Relaxed structures: Fm-3m NaBr(110) on I-4 ZnAl2Te4(100)

6 cells of NaBr(110) on 2 of ZnAl2Te4(100), with [001] along [001]; the film is strained by +0.5% and −3.9% in the plane and +2.0% along its normal. The learned potential PET-MAD placed the film on the substrate, for up to three pairs of terminations. DFT then relaxed up to 6 Å on each side of the interface, with the rest of the substrate held and the rest of the film rigid, and the same atoms of each slab alone.

The interface (24 Al, 54 Br, 54 Na, 48 Te and 12 Zn atoms), relaxed in r2SCAN+rVV10:
192
Lattice="0 11.8358 0 -12.012 0 0 0 0 51.84" pbc="T T F"
Te -7.456 7.337 6.717
Te -1.45 7.337 6.717
Te -10.567 10.41 6.8
Te -4.561 10.41 6.8
Al -6.044 8.815 8.222
Al -0.038 8.815 8.222
Zn -8.61 6.426 8.745
Zn -2.604 6.426 8.745
Al -9.418 11.357 8.814
Al -3.412 11.357 8.814
Te -10.584 1.603 9.822
Te -4.578 1.603 9.822
Te -7.423 4.353 9.853
Te -1.417 4.353 9.853
Te -7.498 10.209 10.044
Te -1.492 10.209 10.044
Te -10.53 7.556 10.053
Te -4.524 7.556 10.053
Al -12.007 5.905 11.448
Al -6.001 5.905 11.448
Zn -6.01 0.029 11.462
Zn -0.004 0.029 11.462
Al -8.997 2.972 11.454
Al -2.991 2.972 11.454
Te -7.575 7.488 12.862
Te -1.569 7.488 12.862
Te -10.422 10.266 12.882
Te -4.416 10.266 12.882
Te -7.44 1.57 13.039
Te -1.434 1.57 13.039
Te -10.599 4.348 13.018
Te -4.593 4.348 13.018
Al -9.009 0 14.452
Al -3.003 0 14.452
Zn -9.009 5.918 14.452
Zn -3.003 5.918 14.452
Al -6.006 8.877 14.452
Al 0 8.877 14.452
Te -10.578 1.57 15.865
Te -4.572 1.57 15.865
Te -7.419 4.348 15.885
Te -1.413 4.348 15.885
Te -10.443 7.488 16.041
Te -4.437 7.488 16.041
Te -7.596 10.266 16.021
Te -1.59 10.266 16.021
Zn -6.006 0 17.455
Zn 0 0 17.455
Al -9.009 2.959 17.455
Al -3.003 2.959 17.455
Al -6.006 5.918 17.455
Al 0 5.918 17.455
Te -7.575 7.488 18.868
Te -1.569 7.488 18.868
Te -10.422 10.266 18.888
Te -4.416 10.266 18.888
Te -7.44 1.57 19.044
Te -1.434 1.57 19.044
Te -10.599 4.348 19.024
Te -4.593 4.348 19.024
Zn -9.019 5.957 20.442
Zn -3.002 5.954 20.448
Al -6.018 8.896 20.443
Al -0.004 8.881 20.458
Al -9.021 11.824 20.471
Al -3 11.818 20.466
Te -7.535 4.29 21.84
Te -10.46 1.613 21.938
Te -4.469 1.631 21.858
Te -1.54 4.289 21.892
Te -7.609 10.236 22.049
Te -10.447 7.512 22.095
Te -4.426 7.561 22.066
Te -1.585 10.248 22.058
Al -5.596 5.459 23.003
Zn -6.365 0.435 23.139
Al -11.579 5.387 23.08
Zn -0.392 0.466 23.202
Al -8.91 2.912 23.73
Al -2.999 2.923 23.721
Te -10.461 4.456 25.121
Te -4.529 4.534 25.064
Te -1.651 1.348 25.192
Te -7.397 1.463 25.175
Br -4.278 9.159 27.974
Br -8.286 9.292 27.983
Br -0.278 9.454 27.974
Br -8.315 3.512 28.095
Na -4.232 0.246 28.171
Na -8.296 0.389 28.155
Na -0.304 0.643 28.21
Br -4.234 3.203 28.207
Br -0.314 3.623 28.202
Na -4.248 6.219 28.247
Na -8.303 6.413 28.247
Na -0.275 6.557 28.306
Na -6.277 9.27 30.087
Na -2.277 9.331 30.096
Na -10.287 9.404 30.093
Br -6.285 0.389 30.172
Br -2.271 0.429 30.234
Br -10.28 0.518 30.186
Na -6.305 3.348 30.171
Na -10.285 3.49 30.191
Br -6.272 6.318 30.226
Na -2.269 3.406 30.254
Br -2.288 6.389 30.271
Br -10.277 6.453 30.27
Na -8.276 0.446 32.343
Na -4.288 0.436 32.349
Br -8.281 3.412 32.339
Br -8.278 9.341 32.306
Br -4.282 9.326 32.308
Br -0.27 9.346 32.309
Na -0.265 0.452 32.358
Br -4.291 3.401 32.353
Br -0.264 3.42 32.364
Na -8.271 6.387 32.37
Na -4.287 6.375 32.375
Na -0.272 6.394 32.381
Br -10.283 0.456 34.466
Br -6.279 0.456 34.466
Br -2.275 0.456 34.466
Na -10.283 3.415 34.466
Na -6.279 3.415 34.466
Na -2.275 3.415 34.466
Br -10.283 6.374 34.466
Br -6.279 6.374 34.466
Br -2.275 6.374 34.466
Na -10.283 9.333 34.466
Na -6.279 9.333 34.466
Na -2.275 9.333 34.466
Na -8.281 0.456 36.59
Na -4.277 0.456 36.59
Na -0.273 0.456 36.59
Br -8.281 3.415 36.59
Br -4.277 3.415 36.59
Br -0.273 3.415 36.59
Na -8.281 6.374 36.59
Na -4.277 6.374 36.59
Na -0.273 6.374 36.59
Br -8.281 9.333 36.59
Br -4.277 9.333 36.59
Br -0.273 9.333 36.59
Br -10.283 0.456 38.713
Br -6.279 0.456 38.713
Br -2.275 0.456 38.713
Na -10.283 3.415 38.713
Na -6.279 3.415 38.713
Na -2.275 3.415 38.713
Br -10.283 6.374 38.713
Br -6.279 6.374 38.713
Br -2.275 6.374 38.713
Na -10.283 9.333 38.713
Na -6.279 9.333 38.713
Na -2.275 9.333 38.713
Na -8.284 0.455 40.802
Na -4.28 0.455 40.802
Na -0.276 0.455 40.802
Na -8.284 6.373 40.802
Na -4.28 6.373 40.802
Na -0.276 6.373 40.802
Br -8.278 3.413 40.854
Br -4.274 3.413 40.854
Br -0.271 3.413 40.854
Br -8.278 9.331 40.854
Br -4.274 9.331 40.854
Br -0.271 9.331 40.854
Br -10.285 0.454 42.922
Br -6.281 0.454 42.922
Br -2.277 0.454 42.922
Br -10.285 6.372 42.922
Br -6.281 6.372 42.922
Br -2.277 6.372 42.922
Na -10.274 3.416 43.043
Na -6.27 3.416 43.043
Na -2.266 3.416 43.043
Na -10.274 9.334 43.043
Na -6.27 9.334 43.043
Na -2.266 9.334 43.043
Na -8.287 0.457 44.913
Na -4.283 0.457 44.913
Na -0.279 0.457 44.913
Na -8.287 6.374 44.913
Na -4.283 6.374 44.913
Na -0.279 6.374 44.913
Br -8.274 3.413 45.132
Br -4.27 3.413 45.132
Br -0.266 3.413 45.132
Br -8.274 9.331 45.132
Br -4.27 9.331 45.132
Br -0.266 9.331 45.132

The strained slab of Fm-3m NaBr(110) alone (54 Br and 54 Na atoms), relaxed in r2SCAN+rVV10:
108
Lattice="0 11.8358 0 -12.012 0 0 0 0 30.24" pbc="T T F"
Br -8.269 3.402 6.58
Br -4.266 3.42 6.576
Br -0.259 3.419 6.576
Br -8.271 9.323 6.579
Br -4.265 9.326 6.583
Br -0.262 9.334 6.577
Na -8.282 0.442 6.794
Na -4.277 0.466 6.79
Na -0.27 0.465 6.79
Na -8.279 6.355 6.789
Na -4.275 6.373 6.798
Na -0.271 6.382 6.788
Na -10.273 3.413 8.666
Na -6.268 3.409 8.66
Na -2.26 3.419 8.657
Na -10.274 9.33 8.659
Na -6.269 9.327 8.661
Na -2.26 9.337 8.664
Br -10.281 0.453 8.789
Br -6.275 0.452 8.785
Br -2.27 0.459 8.785
Br -10.277 6.371 8.784
Br -6.276 6.368 8.788
Br -2.267 6.373 8.788
Na -8.274 0.453 10.911
Na -4.271 0.455 10.912
Na -0.266 0.453 10.909
Br -8.274 3.412 10.862
Br -4.271 3.412 10.862
Br -0.267 3.418 10.861
Na -8.278 6.373 10.909
Na -4.27 6.368 10.909
Na -0.267 6.378 10.91
Br -8.275 9.331 10.86
Br -4.271 9.332 10.86
Br -0.267 9.33 10.858
Br -10.277 0.457 12.998
Br -6.273 0.457 12.998
Br -2.269 0.457 12.998
Na -10.277 3.416 12.998
Na -6.273 3.416 12.998
Na -2.269 3.416 12.998
Br -10.277 6.375 12.998
Br -6.273 6.375 12.998
Br -2.269 6.375 12.998
Na -10.277 9.334 12.998
Na -6.273 9.334 12.998
Na -2.269 9.334 12.998
Na -8.275 0.457 15.121
Na -4.271 0.457 15.121
Na -0.267 0.457 15.121
Br -8.275 3.416 15.121
Br -4.271 3.416 15.121
Br -0.267 3.416 15.121
Na -8.275 6.375 15.121
Na -4.271 6.375 15.121
Na -0.267 6.375 15.121
Br -8.275 9.334 15.121
Br -4.271 9.334 15.121
Br -0.267 9.334 15.121
Br -10.277 0.457 17.245
Br -6.273 0.457 17.245
Br -2.269 0.457 17.245
Na -10.277 3.416 17.245
Na -6.273 3.416 17.245
Na -2.269 3.416 17.245
Br -10.277 6.375 17.245
Br -6.273 6.375 17.245
Br -2.269 6.375 17.245
Na -10.277 9.334 17.245
Na -6.273 9.334 17.245
Na -2.269 9.334 17.245
Na -8.278 0.456 19.334
Na -4.274 0.456 19.334
Na -0.271 0.456 19.334
Na -8.278 6.373 19.334
Na -4.274 6.373 19.334
Na -0.271 6.373 19.334
Br -8.273 3.413 19.386
Br -4.269 3.413 19.386
Br -0.265 3.413 19.386
Br -8.273 9.331 19.386
Br -4.269 9.331 19.386
Br -0.265 9.331 19.386
Br -10.28 0.455 21.454
Br -6.276 0.455 21.454
Br -2.272 0.455 21.454
Br -10.28 6.373 21.454
Br -6.276 6.373 21.454
Br -2.272 6.373 21.454
Na -10.269 3.416 21.575
Na -6.265 3.416 21.575
Na -2.261 3.416 21.575
Na -10.269 9.334 21.575
Na -6.265 9.334 21.575
Na -2.261 9.334 21.575
Na -8.281 0.457 23.445
Na -4.277 0.457 23.445
Na -0.273 0.457 23.445
Na -8.281 6.375 23.445
Na -4.277 6.375 23.445
Na -0.273 6.375 23.445
Br -8.268 3.413 23.664
Br -4.264 3.413 23.664
Br -0.26 3.413 23.664
Br -8.268 9.331 23.664
Br -4.264 9.331 23.664
Br -0.26 9.331 23.664
